Relaxed surfaces of BeRhAlSe4 (Imma)

Miller indices refer to the conventional cell with roughly a = 7.2 Å, b = 7.3 Å, c = 10.2 Å. A slab's termination, or an adsorbate's site, needn't be the most stable one. Unless it was free, the lattice is the bulk crystal's, which may come from another functional.

A (001) slab (6 Al, 6 Be, 6 Rh and 24 Se atoms), relaxed in r2SCAN with the first 14 atoms held:
42
Lattice="7.2167 0 0 0 7.2589 0 0 0 28.3732" pbc="T T F"
Rh 0 0 12.32
Se 1.719 1.815 12.276
Se 5.497 1.815 12.276
Rh 0 3.629 12.32
Se 1.719 5.444 12.363
Se 5.497 5.444 12.363
Be 3.608 1.815 13.649
Se 0 3.681 14.813
Se 0 7.207 14.813
Se 3.608 3.681 14.933
Al 1.804 5.444 14.873
Al 5.413 5.444 14.873
Se 3.608 7.207 14.933
Be 0 1.815 16.097
Se 1.997 1.815 7.242
Se 5.22 1.815 7.242
Se 1.833 5.444 7.195
Se 5.384 5.444 7.195
Rh 3.608 3.724 7.408
Rh 3.608 7.164 7.408
Be 0 5.444 8.521
Al 1.777 1.815 9.688
Al 5.44 1.815 9.688
Se 0 0.057 9.841
Se 3.608 0.055 9.773
Se 0 3.572 9.841
Se 3.608 3.574 9.773
Be 3.608 5.444 10.997
Rh 3.608 0.075 17.429
Se 1.846 1.815 17.36
Se 5.371 1.815 17.36
Rh 3.608 3.554 17.429
Se 1.842 5.444 17.518
Se 5.375 5.444 17.518
Be 0 5.444 18.996
Be 3.608 5.444 18.99
Al 1.633 1.815 19.746
Al 5.584 1.815 19.746
Se 3.608 0.175 20.015
Se 3.608 3.455 20.015
Se 0 0.063 20.316
Se 0 3.567 20.316

A (211) slab (16 Al, 16 Be, 16 Rh and 64 Se atoms), relaxed in r2SCAN:
112
Lattice="12.5295 0 0 -4.1186 13.8602 0 0 0 26.6626" pbc="T T F"
Rh 0.022 0.09 7.597
Se 8.354 8.496 7.569
Se 10.498 1.225 7.721
Se 9.515 4.523 7.675
Se 7.386 11.837 7.729
Se 4.007 1.225 7.856
Se 1.918 8.172 7.899
Se 2.991 4.644 8.016
Se 1.018 11.537 8.02
Al 9.234 6.631 8.652
Rh 2.103 2.502 8.847
Rh 0.019 9.435 8.844
Al 5.533 13.041 8.803
Al 1.185 6.063 8.933
Al -0.729 12.971 8.914
Be 5.807 1.781 8.955
Be 10.471 3.178 9.047
Be 3.743 8.625 8.992
Be 8.452 10.064 9.013
Se 6.202 3.846 9.342
Se 4.17 10.826 9.418
Se 7.338 0.2 9.506
Se 0.109 3.82 9.462
Se 5.24 7.161 9.455
Se -1.005 7.252 9.53
Se -1.949 10.809 9.455
Se 1.153 0.352 9.582
Rh 4.168 5.019 10.239
Rh 2.131 11.953 10.261
Se 3.106 2.936 11.001
Se 8.387 6.36 10.958
Se 1.036 9.854 10.966
Se 9.401 2.801 11.093
Se 2.165 6.245 11.133
Se 7.339 9.76 11.068
Se 6.277 13.253 11.08
Se 0.112 13.176 11.153
Be 12.508 0.046 11.548
Al 7.324 4.088 11.54
Be -2.047 6.973 11.572
Rh 6.305 7.581 11.687
Al 5.275 11 11.712
Rh 8.359 0.634 11.772
Al 1.017 4.123 11.819
Al -1.04 11.002 11.817
Be 4.245 1.268 12.23
Be 2.153 8.162 12.254
Se 5.341 5.385 12.394
Se 6.364 1.946 12.531
Se 4.301 8.838 12.513
Se 3.257 12.297 12.458
Se 0.011 1.988 12.652
Se -0.975 5.306 12.713
Se -2.033 8.906 12.712
Se -3.027 12.241 12.663
Rh 10.466 3.169 13.341
Rh 8.415 10.107 13.322
Se 7.327 7.969 13.949
Se 9.379 1.034 14
Se 8.384 4.369 13.951
Se 6.341 11.287 14.011
Se 2.051 4.437 14.149
Se -0.012 11.329 14.131
Se 3.095 0.978 14.204
Se 1.01 7.89 14.268
Be 4.198 5.113 14.409
Be 2.106 12.007 14.433
Al 7.391 2.273 14.846
Al 5.335 9.152 14.844
Rh -2.007 12.641 14.89
Al 1.077 2.276 14.95
Rh 0.046 5.694 14.976
Be 8.399 6.303 15.09
Al -0.972 9.187 15.123
Be 6.373 13.229 15.115
Se 6.24 0.099 15.509
Se 4.187 7.03 15.529
Se 0.075 0.022 15.583
Se -0.987 3.515 15.594
Se -3.049 10.474 15.569
Se 5.316 3.421 15.697
Se -2.035 6.915 15.704
Se 3.246 10.339 15.661
Rh 4.221 1.322 16.402
Rh 2.183 8.256 16.423
Se 7.356 6.023 17.132
Se 5.199 12.923 17.08
Se 2.181 2.449 17.245
Se 8.3 2.466 17.208
Se 1.111 6.115 17.207
Se 6.243 9.455 17.2
Se -0.987 13.075 17.156
Se 0.15 9.429 17.32
Be 10.429 3.211 17.65
Be 8.41 10.098 17.616
Al 7.081 0.304 17.749
Be 2.609 4.651 17.67
Al 5.167 7.212 17.729
Be 0.544 11.494 17.708
Rh 6.332 3.84 17.819
Rh 4.249 10.774 17.816
Al 0.819 0.234 17.859
Al 9.647 6.644 18.01
Se 5.333 1.738 18.643
Se 3.361 8.631 18.647
Se 4.434 5.103 18.763
Se 2.344 12.05 18.806
Se 11.495 1.438 18.934
Se 8.383 12.05 18.941
Se 9.366 8.752 18.988
Se 10.527 4.779 19.094
Rh 6.33 13.186 19.065

A (001) slab (6 Al, 6 Be, 6 Rh and 24 Se atoms), relaxed in r2SCAN with the first 14 atoms held:
42
Lattice="7.2167 0 0 0 7.2589 0 0 0 28.4953" pbc="T T F"
Se 3.608 0.052 12.276
Al 1.804 1.815 12.337
Al 5.413 1.815 12.337
Se 3.608 3.578 12.276
Se 0 0.052 12.397
Se 0 3.578 12.397
Be 3.608 5.444 13.561
Se 1.719 1.815 14.846
Se 5.497 1.815 14.846
Rh 0 0 14.89
Rh 0 3.629 14.89
Se 1.719 5.444 14.933
Se 5.497 5.444 14.933
Be 3.608 1.815 16.219
Se 0 3.69 6.953
Se 0 7.198 6.953
Se 3.608 3.799 7.289
Se 3.608 7.089 7.289
Al 1.661 5.444 7.466
Al 5.556 5.444 7.466
Be 0 1.815 8.248
Se 1.899 1.815 9.775
Se 5.318 1.815 9.775
Rh 3.608 3.649 9.776
Rh 3.608 7.239 9.776
Se 1.865 5.444 9.866
Se 5.352 5.444 9.866
Be 0 5.444 11.152
Al 1.914 5.444 17.383
Al 5.302 5.444 17.383
Se 3.608 3.645 17.471
Se 0 3.678 17.483
Se 0 7.21 17.483
Se 3.608 7.243 17.471
Be 0 1.815 18.893
Be 0 5.444 19.041
Rh 3.608 0.066 19.863
Rh 3.608 3.564 19.863
Se 1.944 5.444 19.998
Se 5.272 5.444 19.998
Se 1.91 1.815 20.146
Se 5.307 1.815 20.146

A (110) slab (8 Al, 8 Be, 8 Rh and 32 Se atoms), relaxed in r2SCAN with the first 26 atoms held:
56
Lattice="7.2296 0 0 0.033 14.4591 0 0 0 24.5757" pbc="T T F"
Se 1.844 1.902 10.948
Se 1.861 9.131 10.948
Se 5.431 1.897 11.045
Al 0.029 3.636 11.008
Rh 3.644 3.636 11.008
Se 1.858 5.375 10.972
Se 5.447 9.127 11.045
Al 0.046 10.865 11.008
Rh 3.661 10.865 11.008
Se 1.874 12.604 10.972
Se 5.444 5.37 11.069
Se 5.461 12.6 11.069
Be 1.887 7.219 12.288
Be 1.904 14.448 12.288
Se 3.728 3.658 13.507
Se 7.201 3.663 13.531
Se 3.744 10.887 13.507
Se 7.217 10.893 13.531
Se 3.715 0.015 13.604
Se 7.188 0.02 13.628
Al 5.458 1.839 13.567
Rh 5.466 5.454 13.567
Se 3.732 7.244 13.604
Se 7.205 7.25 13.628
Al 5.475 9.069 13.567
Rh 5.483 12.683 13.567
Se 3.5 0.014 8.23
Se 3.766 7.317 8.161
Se 0.116 7.268 8.252
Se 0.074 14.384 8.313
Se 3.318 3.582 8.422
Se 0.027 3.541 8.451
Se 0.206 10.768 8.468
Se 3.575 10.822 8.485
Rh 1.71 1.69 8.598
Rh 1.907 9.016 8.579
Al 1.856 12.618 8.591
Al 1.984 5.87 8.661
Be 5.288 3.189 9.151
Be 5.389 14.303 9.532
Be 5.485 7.312 9.606
Be 1.853 10.927 14.911
Be 2.136 3.683 15.184
Be 6.215 3.687 15.535
Rh 0.131 0.084 15.989
Rh 0.174 7.243 15.992
Al 3.516 7.409 15.961
Al 3.489 14.33 15.957
Se 5.593 1.786 16.14
Se 5.618 5.579 16.143
Se 5.531 8.838 16.132
Se 5.529 12.919 16.102
Se 1.815 9.083 16.259
Se 1.784 12.688 16.345
Se 1.967 1.776 16.375
Se 1.992 5.538 16.436

A (103) slab (8 Al, 8 Be, 8 Rh and 32 Se atoms), relaxed in r2SCAN with the first 19 atoms held:
56
Lattice="7.2589 0 0 3.6295 11.9689 0 0 0 26.6553" pbc="T T F"
Be 5.444 7.053 11.41
Se 5.444 9.348 11.846
Se 9.074 9.31 11.767
Se 3.578 3.293 11.898
Se 7.311 3.293 11.898
Al 1.815 1.636 12.613
Se 3.681 11.947 13.328
Se 7.207 11.947 13.328
Se 1.815 5.893 13.379
Se 5.444 5.93 13.458
Be 9.074 8.187 13.815
Rh 3.629 4.357 14.152
Rh 7.259 4.357 14.152
Al 5.444 10.341 14.152
Be 5.444 0.526 14.489
Se 1.815 2.783 14.846
Se 5.444 2.821 14.925
Se 3.681 8.735 14.976
Se 7.207 8.735 14.976
Se 3.037 1.138 6.858
Se 5.409 6.897 7.312
Se 9.064 6.898 7.317
Rh 3.649 5.426 8.124
Rh 7.192 5.468 8.148
Be 5.287 8.765 8.349
Be 2.035 1.824 8.547
Al 7.609 11.932 8.548
Se 5.444 3.81 8.687
Se 3.536 9.896 8.716
Se 1.772 3.94 8.796
Se 7.243 9.639 8.806
Al 9.208 8.157 9.428
Se 5.47 0.547 10.293
Se 3.592 6.473 10.271
Se 7.335 6.537 10.276
Se 1.803 0.518 10.368
Be 5.436 2.909 10.696
Rh 3.616 10.86 11.031
Al 1.799 4.864 11.097
Rh 7.268 10.86 11.072
Al 5.387 7.1 15.777
Se 7.138 5.416 16.425
Se 9.025 11.361 16.378
Se 3.702 5.359 16.458
Se 5.424 11.366 16.503
Be 9.062 6.342 16.938
Be 1.947 1.657 16.998
Rh 7.241 9.758 17.126
Al 5.521 3.482 17.225
Rh 3.536 9.809 17.241
Se 8.997 8.233 17.923
Se 5.418 8.342 17.938
Se 7.426 2.362 18.25
Al 5.779 0.615 18.395
Se 3.831 2.157 18.378
Se 10.387 10.802 19.52

A (110) slab (8 Al, 8 Be, 8 Rh and 32 Se atoms), relaxed in r2SCAN:
56
Lattice="7.2296 0 0 0.033 14.4591 0 0 0 24.6962" pbc="T T F"
Se 1.851 2.03 7.195
Se 5.471 2.105 7.156
Se 1.849 5.483 7.155
Rh 3.658 3.763 7.372
Se 5.445 5.456 7.364
Al 0.058 3.779 7.517
Be 1.846 0.628 8.789
Be 1.839 6.678 8.905
Al 5.467 1.846 9.602
Se 3.727 10.891 9.644
Se 7.234 10.884 9.572
Se 3.749 0.013 9.725
Se 7.164 0.025 9.749
Se 3.753 3.698 9.736
Rh 5.488 12.6 9.835
Se 7.189 3.694 9.928
Rh 5.451 5.462 9.886
Se 3.769 7.295 9.852
Se 7.161 7.264 9.932
Al 5.487 9.285 10.099
Be 1.818 10.893 10.96
Be 1.819 3.726 11.109
Se 5.455 1.778 12.244
Se 1.845 12.772 12.206
Se 5.511 12.774 12.225
Rh 0.013 0.032 12.264
Al 3.656 0.074 12.278
Se 1.844 1.766 12.316
Se 5.487 5.548 12.381
Al 3.675 7.24 12.418
Rh 0.088 7.281 12.432
Se 1.875 5.536 12.452
Se 1.853 8.999 12.471
Se 5.518 9.002 12.49
Be 5.512 3.588 13.587
Be 5.546 10.88 13.737
Al 1.877 12.488 14.597
Se 0.169 0.05 14.765
Se 3.562 0.019 14.844
Rh 1.879 1.852 14.811
Se 0.141 3.62 14.768
Se 0.167 7.288 14.948
Rh 1.876 9.173 14.861
Se 3.577 3.616 14.96
Se 3.581 7.301 14.971
Al 1.863 5.468 15.094
Se 0.13 10.889 15.125
Se 3.636 10.882 15.052
Be 5.491 0.636 15.791
Be 5.485 6.685 15.907
Al 0.043 3.535 17.179
Se 1.886 1.858 17.332
Rh 3.672 3.551 17.324
Se 5.481 1.831 17.542
Se 1.86 5.209 17.54
Se 5.479 5.284 17.502

A (001) slab (12 Al, 12 Be, 12 Rh and 48 Se atoms), relaxed in r2SCAN:
84
Lattice="7.2589 0 0 0 14.4334 0 0 0 29.7459" pbc="T T F"
Se 1.815 12.473 7.247
Se 5.444 9.104 7.262
Se 1.815 9.159 7.258
Se 5.444 12.529 7.254
Rh 3.645 10.817 7.39
Rh 7.243 10.817 7.39
Be 5.444 7.781 8.907
Be 5.444 13.865 8.89
Se 0.04 3.611 9.467
Se 3.589 3.611 9.467
Al 1.815 8.997 9.699
Al 1.815 12.653 9.686
Se 0.096 0.042 9.81
Se 3.534 0.042 9.81
Se 0.096 7.175 9.829
Se 3.534 7.175 9.829
Se 0.063 10.825 9.757
Se 3.566 10.825 9.757
Al 1.815 2.018 9.985
Al 1.815 5.199 9.995
Be 5.444 3.607 10.878
Be 5.444 10.826 10.983
Rh 0.004 0.01 12.308
Rh 3.625 0.01 12.308
Se 5.444 1.736 12.334
Se 5.444 5.483 12.34
Rh 0.006 7.207 12.325
Rh 3.624 7.207 12.325
Se 1.815 8.941 12.267
Se 5.444 8.916 12.349
Se 1.815 12.709 12.256
Se 5.444 12.731 12.343
Se 1.815 1.728 12.371
Se 1.815 5.489 12.382
Be 1.815 10.825 13.63
Be 1.815 3.608 13.724
Se 3.688 7.221 14.825
Se 7.2 7.221 14.825
Se 3.696 14.429 14.794
Se 7.193 14.429 14.794
Al 5.444 1.804 14.873
Al 5.444 5.424 14.868
Al 5.444 9.021 14.873
Se 3.688 10.821 14.921
Se 7.2 10.821 14.921
Al 5.444 12.618 14.878
Se 3.696 3.613 14.952
Se 7.193 3.613 14.952
Be 1.815 0 16.022
Be 1.815 7.216 16.116
Se 1.815 1.88 17.375
Se 5.444 1.872 17.412
Rh 0.004 3.598 17.438
Rh 3.625 3.598 17.438
Se 5.444 5.31 17.402
Se 5.444 9.125 17.397
Rh 0.006 10.835 17.421
Rh 3.624 10.835 17.421
Se 1.815 12.553 17.364
Se 5.444 12.559 17.406
Se 1.815 5.333 17.49
Se 1.815 9.101 17.479
Be 5.444 7.216 18.763
Be 5.444 0.001 18.868
Al 1.815 1.59 19.761
Al 1.815 12.842 19.751
Se 0.096 3.566 19.936
Se 3.534 3.566 19.936
Se 0.096 10.866 19.917
Se 3.534 10.866 19.917
Se 0.063 7.217 19.989
Se 3.566 7.217 19.989
Al 1.815 9.044 20.047
Al 1.815 5.389 20.06
Se 0.04 14.431 20.279
Se 3.589 14.431 20.279
Be 5.444 10.261 20.839
Be 5.444 4.177 20.856
Rh 3.645 7.225 22.356
Rh 7.243 7.225 22.356
Se 5.444 5.512 22.491
Se 1.815 5.568 22.499
Se 1.815 8.883 22.488
Se 5.444 8.938 22.484
